NaSnBi (P63mc)

This crystal was built from NaGeSb (P63mc; itself a constructed crystal) by replacing Ge by Sn, then replacing Sb by Bi.

How was it computed?
r2SCAN: meta-GGA DFT (VASP), gave the structure
PBEsol: plane-wave DFT (GPAW), relaxed for itself
PBEsol+SOC: plane-wave DFT (VASP), at the r2SCAN geometry
PET-MAD-S 1.6: machine-learned potential, relaxed for itself

Computing times, on virtual CPUs of a shared AMD EPYC server
Method | k-points | One run
r2SCAN (VASP) | 10×10×3 | not given
PBEsol (GPAW) | 10×10×3 | 2.3 min on 2 CPUs
PBEsol+SOC (VASP) | 10×10×3 | not given
MS2 (GPAW) | 10×10×3 | 6.9 min on 8 CPUs
TASK (VASP) | 10×10×3 | not given
HSE06 (VASP) | 10×10×4 | not given
PET-MAD-S 1.6 | n/a | under 1 s on 1 CPU
One run is the wall time to compute the 6-atom cell from scratch, at fixed geometry with those k-points, plus any analysis of its bands, orbitals and charges, which differs between methods. HSE06 (VASP) takes its exact exchange from every second k-point along each axis.

The density of states is a broadened average over interpolated bands, and can be 20% or more from the value at the Fermi level itself.

What does the calculation predict?
Method | Formation energy (eV/atom) | Volume per atom (Å³) | Bulk modulus (GPa) | Density of states at E_F (states/eV per atom)
r2SCAN | −0.235 | 33.31 | n/a | 0.08
PBEsol | −0.168 | 32.51 | n/a | 0.13
PBEsol+SOC | n/a | n/a | n/a | 0.19
PET-MAD-S 1.6 | −0.239 | 32.94 | 23 | n/a

It has no band gap in r2SCAN, and the states at the Fermi level are mainly Sn p and Bi p. It has none in HSE06 either.

What is known of its stability?
At 0 K, PET-MAD-S 1.6 finds no imaginary vibration in a supercell of 24 atoms.

Where are the atoms?
The crystal is hexagonal (P63mc). Its primitive cell in JSON:
{"lattice_angstrom": [[4.4467, 0.0, 0.0], [-2.2234, 3.851, 0.0], [0.0, 0.0, 11.6711]], "species": ["Na", "Na", "Sn", "Sn", "Bi", "Bi"], "fractional": [[0.3333, 0.6667, 0.9941], [0.6667, 0.3333, 0.4941], [0.0, 0.0, 0.1762], [0.0, 0.0, 0.6762], [0.3333, 0.6667, 0.3063], [0.6667, 0.3333, 0.8063]]}